Relaxed surfaces of MgHf2Ni9 (R-3m)

Miller indices refer to the conventional cell with roughly a = 5.2 Å, c = 18.9 Å. A slab's termination, or an adsorbate's site, needn't be the most stable one. Unless it was free, the lattice is the bulk crystal's, which may come from another functional.

A (0001) slab (4 Hf, 2 Mg and 18 Ni atoms, net moment 3.2 μB), relaxed in r2SCAN with the first 8 atoms held:
24
Lattice="5.2133 0 0 -2.6067 4.5149 0 0 0 25.5363" pbc="T T F"
Hf 0 0 11.637
Ni 2.607 0.104 11.73
Ni 1.393 2.206 11.73
Ni 3.82 2.206 11.73
Ni 1.303 0.752 13.806
Ni 3.91 0.752 13.806
Mg 0 3.01 13.806
Ni 2.607 3.01 13.806
Mg 0 0 7.395
Ni 2.607 0 7.58
Ni -1.304 2.257 7.58
Ni 1.304 2.257 7.58
Ni 1.375 0.794 9.567
Ni 3.838 0.794 9.567
Ni 2.607 2.927 9.567
Hf 0 3.01 9.688
Ni 0 1.411 15.895
Ni -1.385 3.81 15.895
Ni 1.385 3.81 15.895
Hf 2.607 1.505 15.957
Hf 0 3.01 17.944
Ni 1.3 0.75 17.996
Ni 3.914 0.75 17.996
Ni 2.607 3.014 17.996

A (01-12) slab (6 Hf, 3 Mg and 27 Ni atoms, net moment 4.5 μB), relaxed in r2SCAN with the first 12 atoms held:
36
Lattice="5.2133 0 0 0 6.9875 0 0 0 25.6631" pbc="T T F"
Hf 2.607 1.789 11.628
Ni 0 1.918 11.575
Ni 1.303 4.07 11.883
Ni 3.91 4.07 11.883
Hf 0 6.352 12.138
Ni 2.607 6.223 12.192
Ni 1.393 0.878 13.752
Ni 3.82 0.878 13.752
Mg 0 3.098 13.92
Ni 2.607 3.098 13.92
Ni 1.393 5.318 14.089
Ni 3.82 5.318 14.089
Hf 0 3.711 7.551
Ni 2.607 3.933 7.75
Ni 1.302 5.993 7.898
Ni 3.911 5.993 7.898
Hf 2.607 1.334 7.999
Ni 0 1.157 8.159
Ni 1.221 2.799 9.619
Ni 3.992 2.799 9.619
Ni 0 5.003 9.815
Mg 2.607 5.064 9.948
Ni 1.241 0.288 10.027
Ni 3.973 0.288 10.027
Ni 2.607 6.981 15.645
Hf 0 6.779 15.724
Ni 1.336 2.113 15.969
Ni 3.877 2.113 15.969
Hf 2.607 4.438 16.181
Ni 0 4.248 16.275
Ni 1.214 5.841 17.82
Ni 3.999 5.841 17.82
Ni 0 1.212 17.861
Mg 2.607 1.044 18.104
Ni 1.283 3.321 18.081
Ni 3.931 3.321 18.081

A (10-11) slab (12 Hf, 6 Mg and 54 Ni atoms, net moment 10.4 μB), relaxed in r2SCAN:
72
Lattice="5.2133 0 0 0 12.9663 0 0 0 28.1746" pbc="T T F"
Mg 0 0.009 7.534
Ni 2.607 12.841 7.918
Hf 2.607 2.384 8.433
Hf 0 8.876 8.496
Ni 0 2.445 8.671
Ni 2.607 8.846 8.707
Ni 1.23 4.608 8.793
Ni 3.983 4.608 8.793
Ni 1.359 11.02 8.758
Ni 3.854 11.02 8.758
Ni 1.319 6.972 9.645
Ni 3.894 6.972 9.645
Ni 1.266 0.562 9.74
Ni 3.948 0.562 9.74
Ni 1.247 2.895 10.642
Ni 3.967 2.895 10.642
Ni 1.351 9.342 10.643
Ni 3.862 9.342 10.643
Ni 0 5.147 10.812
Ni 2.607 11.608 10.793
Hf 2.607 5.079 10.934
Hf 0 11.549 10.91
Mg 2.607 1.034 11.907
Ni 0 1.071 11.911
Mg 0 7.502 11.874
Ni 2.607 7.535 11.896
Hf 0 3.508 12.872
Hf 2.607 10.004 12.858
Ni 2.607 3.438 12.967
Ni 0 9.918 12.965
Ni 1.397 5.695 13.156
Ni 3.816 5.695 13.156
Ni 1.208 12.182 13.155
Ni 4.005 12.182 13.155
Ni 1.307 1.573 14.103
Ni 3.907 1.573 14.103
Ni 1.307 8.055 14.072
Ni 3.907 8.055 14.072
Ni 1.397 3.932 15.018
Ni 3.816 3.932 15.018
Ni 1.208 10.411 15.019
Ni 4.005 10.411 15.019
Ni 2.607 6.19 15.207
Ni 0 12.675 15.21
Hf 0 6.12 15.303
Hf 2.607 12.59 15.317
Mg 0 2.125 16.301
Ni 2.607 2.092 16.279
Ni 0 8.557 16.264
Mg 2.607 8.593 16.267
Hf 2.607 4.548 17.241
Hf 0 11.045 17.265
Ni 0 4.48 17.363
Ni 2.607 10.985 17.382
Ni 1.351 0.285 17.532
Ni 3.862 0.285 17.532
Ni 1.247 6.732 17.533
Ni 3.967 6.732 17.533
Ni 1.266 9.066 18.435
Ni 3.948 9.066 18.435
Ni 1.319 2.655 18.53
Ni 3.894 2.655 18.53
Ni 1.23 5.019 19.382
Ni 3.983 5.019 19.382
Ni 1.359 11.573 19.416
Ni 3.854 11.573 19.416
Ni 2.607 0.781 19.468
Ni 0 7.183 19.504
Hf 0 0.751 19.679
Hf 2.607 7.243 19.742
Ni 2.607 9.752 20.257
Mg 0 9.618 20.641

A (02-21) slab (10 Hf, 5 Mg and 45 Ni atoms, net moment 8.6 μB), relaxed in r2SCAN:
60
Lattice="5.2133 0 0 -2.6067 12.7015 0 0 0 25.0714" pbc="T T F"
Ni 1.366 2.096 7.646
Ni 3.847 2.096 7.646
Hf 2.607 8.655 7.644
Ni 0 8.455 7.811
Mg 2.607 12.54 7.911
Ni 1.326 6.39 8.145
Ni 3.888 6.39 8.145
Ni 0 12.655 8.192
Ni 2.607 4.227 8.33
Hf 0 4.118 8.504
Ni -1.175 10.511 8.611
Ni 1.175 10.511 8.611
Ni 0 1.859 9.836
Hf 2.607 2.027 9.825
Ni -1.262 8.236 9.798
Ni 1.262 8.236 9.798
Mg 2.607 6.028 10.323
Ni 0 6.071 10.294
Ni -1.323 12.443 10.279
Ni 1.323 12.443 10.279
Ni 0 10.279 10.746
Ni 1.183 3.927 10.833
Ni 4.03 3.927 10.833
Hf 2.607 10.219 10.776
Ni 1.201 1.622 11.969
Ni 4.012 1.622 11.969
Ni 2.607 7.955 12.124
Hf 0 8.052 12.087
Ni 1.303 5.816 12.536
Ni 3.91 5.816 12.536
Mg 0 12.167 12.536
Ni 2.607 12.167 12.536
Ni 0 3.676 12.948
Hf 2.607 3.579 12.984
Ni -1.405 10.009 13.103
Ni 1.405 10.009 13.103
Ni -1.423 7.705 14.238
Ni 1.423 7.705 14.238
Hf 0 1.413 14.296
Ni 2.607 1.353 14.326
Mg 0 5.603 14.749
Ni 2.607 5.561 14.777
Ni -1.323 11.89 14.793
Ni 1.323 11.89 14.793
Hf 0 9.604 15.246
Ni 2.607 9.773 15.235
Ni 1.345 3.396 15.273
Ni 3.868 3.396 15.273
Ni 1.432 1.12 16.46
Ni 3.781 1.12 16.46
Hf 2.607 7.513 16.567
Ni 0 7.405 16.741
Ni 1.281 5.241 16.927
Ni 3.932 5.241 16.927
Ni 0 11.678 16.88
Mg 2.607 11.793 17.16
Ni 2.607 3.177 17.261
Hf 0 2.977 17.427
Ni -1.24 9.536 17.425
Ni 1.24 9.536 17.425
